Relaxed structures from a DFT study of these cases:
- FC6H4NH2 adsorbed on amorphous Si3N4 with 4.3 NH2 and 4.3 NH per nm²
- the reaction FC6H4NH2 → C6H5FN* + H* (by N-H scission, opening one of the surface's Si-N bonds) on amorphous Si3N4 with 4.3 NH2 and 4.3 NH per nm²
- the reaction NH2* + FC6H4NH2 → C6H5FN* + NH3 on amorphous Si3N4 with 4.3 NH2 and 4.3 NH per nm²

They can include metastable forms and reference structures, such as a clean host or a free molecule. Learned potentials proposed many of the starting structures, and made any amorphous part.

A slab (C6FH31N46Si31), relaxed in r2SCAN+rVV10 with the first 39 atoms held:
115
Lattice="10.7284 0 0 0.5929 10.8538 0 0 0 30" pbc="T T F"
H 2.188 4.547 6
H 5.754 2.33 6.18
H 10.494 4.26 6.169
H 3.997 7.335 6.398
H 6.981 8.052 6.418
H 3.483 2.948 6.589
H 6.258 10.457 6.727
H 5.228 4.858 6.786
Si 1.007 4.578 6.898
H 1.956 8.568 7.009
H 10.335 1.802 7.178
N 3.734 6.919 7.282
Si 5.192 1.868 7.478
N 3.711 2.662 7.536
N 8.811 6.255 7.483
H 2.967 10.382 7.474
N 5.474 0.144 7.553
H 8.732 0.884 7.606
H 11.187 8.916 7.608
N 0.959 6.191 7.706
Si 7.428 7.49 7.714
N 8.138 0.096 7.828
Si 4.791 5.75 7.882
Si 2.231 7.385 7.867
N 10.335 8.554 8.019
N 1.193 3.546 8.276
Si 10.277 6.88 8.401
N 3.258 10.443 8.433
Si 10.619 2.415 8.501
N 6.178 6.616 8.522
Si 6.696 0.455 8.708
N 6.376 2.136 8.84
Si 2.89 3.427 8.774
Si 9.291 9.658 8.783
Si 8.696 4.95 8.914
N 7.897 8.588 8.904
N 9.094 3.269 8.985
N 3.942 4.813 9.137
N 2.371 7.853 9.543
Si 2.262 0.795 9.617
N 0.539 1.139 9.568
Si 3.487 9.259 9.627
Si 7.498 3.028 9.84
N 9.799 5.966 9.783
N 7.274 4.74 9.891
N 3.077 2.263 10
N 4.98 8.622 9.997
Si 6.639 8.917 10.04
Si 6.426 6.199 10.216
N 7.101 10.531 10.345
N 9.645 10.521 10.318
Si 3.918 5.095 10.822
N 3.434 10.559 10.803
Si 10.524 0.266 10.904
Si 1.966 7.064 11.104
N 7.036 7.589 11.098
N 5.014 6.28 11.249
N 2.296 5.34 11.277
Si 10.036 5.744 11.44
N 7.792 2.461 11.462
Si 8.424 10.337 11.513
Si 3.654 2.448 11.625
N 4.638 3.791 11.596
Si 4.704 7.942 11.614
N 0.968 9.68 11.612
N 10.526 4.11 11.792
N 11.111 7.05 11.761
N 3.037 7.99 12.143
N 4.742 1.271 12.25
N 10.479 1.355 12.285
Si 9.438 2.782 12.276
Si 4.384 10.702 12.256
Si 1.442 4.25 12.393
Si 10.638 8.574 12.425
N 8.96 8.861 12.373
Si 6.454 1.775 12.549
H 5.096 4.033 12.466
N 8.722 6.019 12.5
Si 7.921 7.507 12.542
N 2.226 2.697 12.59
N 5.268 9.276 12.582
Si 2.146 9.363 12.843
N 7.388 0.389 12.9
Si 1.277 1.384 13.227
H 8.595 5.326 13.229
N 2.951 10.827 13.304
H 5.765 9.117 13.452
H 7.871 10.683 13.733
N 6.215 2.839 13.865
N 9.039 3.282 13.893
N 0.861 8.81 13.873
N 1.357 4.898 13.99
N 7.044 7.636 14.036
H 6.891 3.531 14.146
H 1.244 5.899 14.073
H 6.411 6.882 14.274
H 5.345 2.86 14.37
H 9.844 3.702 14.351
H 8.596 2.608 14.504
H 2.034 4.562 14.662
H 0.947 8.181 14.657
N 0.808 1.731 14.849
H 7.62 7.839 14.842
H 3.476 1.593 14.97
H 10.558 1.686 15.077
C 3.017 2.102 15.809
C 1.617 2.191 15.878
H 4.895 2.527 16.785
C 3.815 2.614 16.824
C 1.051 2.794 17.01
H 10.699 2.875 17.082
C 3.218 3.217 17.915
C 1.843 3.306 18.028
F 3.996 3.716 18.902
H 1.404 3.775 18.899

A slab (C6FH34N47Si31), relaxed in r2SCAN+rVV10 with the first 39 atoms held:
119
Lattice="10.7284 0 0 0.5929 10.8538 0 0 0 30" pbc="T T F"
H 2.188 4.547 6
H 5.754 2.33 6.18
H 10.494 4.26 6.169
H 3.997 7.335 6.398
H 6.981 8.052 6.418
H 3.483 2.948 6.589
H 6.258 10.457 6.727
H 5.228 4.858 6.786
Si 1.007 4.578 6.898
H 1.956 8.568 7.009
H 10.335 1.802 7.178
N 3.734 6.919 7.282
Si 5.192 1.868 7.478
N 3.711 2.662 7.536
N 8.811 6.255 7.483
H 2.967 10.382 7.474
N 5.474 0.144 7.553
H 8.732 0.884 7.606
H 11.187 8.916 7.608
N 0.959 6.191 7.706
Si 7.428 7.49 7.714
N 8.138 0.096 7.828
Si 4.791 5.75 7.882
Si 2.231 7.385 7.867
N 10.335 8.554 8.019
N 1.193 3.546 8.276
Si 10.277 6.88 8.401
N 3.258 10.443 8.433
Si 10.619 2.415 8.501
N 6.178 6.616 8.522
Si 6.696 0.455 8.708
N 6.376 2.136 8.84
Si 2.89 3.427 8.774
Si 9.291 9.658 8.783
Si 8.696 4.95 8.914
N 7.897 8.588 8.904
N 9.094 3.269 8.985
N 3.942 4.813 9.137
N 2.371 7.853 9.543
Si 2.253 0.795 9.613
N 0.533 1.14 9.567
Si 3.472 9.264 9.64
Si 7.496 3.031 9.844
N 9.791 5.975 9.784
N 7.279 4.75 9.903
N 3.077 2.257 9.99
N 4.974 8.643 9.994
Si 6.624 8.932 10.008
Si 6.406 6.203 10.216
N 7.105 10.532 10.339
N 9.654 10.511 10.31
Si 3.924 5.075 10.827
N 3.39 10.563 10.817
Si 10.529 0.263 10.909
Si 2 7.067 11.114
N 6.945 7.639 11.14
N 4.997 6.275 11.228
N 2.308 5.335 11.296
Si 10.042 5.749 11.438
N 7.787 2.458 11.46
Si 8.434 10.298 11.494
Si 3.649 2.436 11.616
N 4.643 3.771 11.599
Si 4.779 7.947 11.63
N 0.951 9.672 11.632
N 10.509 4.109 11.781
N 0.406 7.036 11.755
N 3.075 8.013 12.145
N 4.72 1.243 12.231
N 10.476 1.352 12.285
Si 9.435 2.766 12.272
N 8.957 8.817 12.335
Si 4.326 10.7 12.286
Si 1.427 4.231 12.367
Si 10.634 8.544 12.415
Si 6.435 1.746 12.527
H 5.093 3.985 12.488
N 8.757 6.037 12.533
N 2.21 2.69 12.563
Si 7.888 7.485 12.566
N 5.22 9.279 12.701
N 7.291 0.299 12.854
Si 2.131 9.344 12.856
H 6.182 9.568 12.858
H 8.427 5.243 13.07
Si 1.267 1.392 13.265
N 2.907 10.816 13.341
N 6.215 2.851 13.81
H 8.088 10.828 13.789
N 9.066 3.23 13.905
N 0.848 8.757 13.882
N 1.289 4.816 14.002
N 6.986 7.42 14.012
H 0.91 5.753 14.082
H 7.033 3.328 14.166
H 6.143 7.933 14.209
H 9.826 3.771 14.306
H 8.82 2.485 14.549
H 5.586 2.568 14.549
H 2.146 4.771 14.54
H 0.976 8.053 14.595
H 7.194 6.716 14.7
N 0.883 1.688 14.925
H 0.723 2.663 15.15
H 10.071 9.896 15.292
H 1.632 1.348 15.52
H 7.723 9.33 15.521
H 10.098 0.519 15.745
N 9.982 10.667 15.94
H 5.432 10.161 16.001
C 7.586 10.313 15.962
C 8.119 0.26 16.22
C 6.301 10.767 16.232
C 5.543 1.167 16.788
C 7.907 1.521 16.806
F 4.287 1.625 17.034
H 8.763 2.142 17.049
C 6.626 1.973 17.091
H 6.463 2.945 17.54
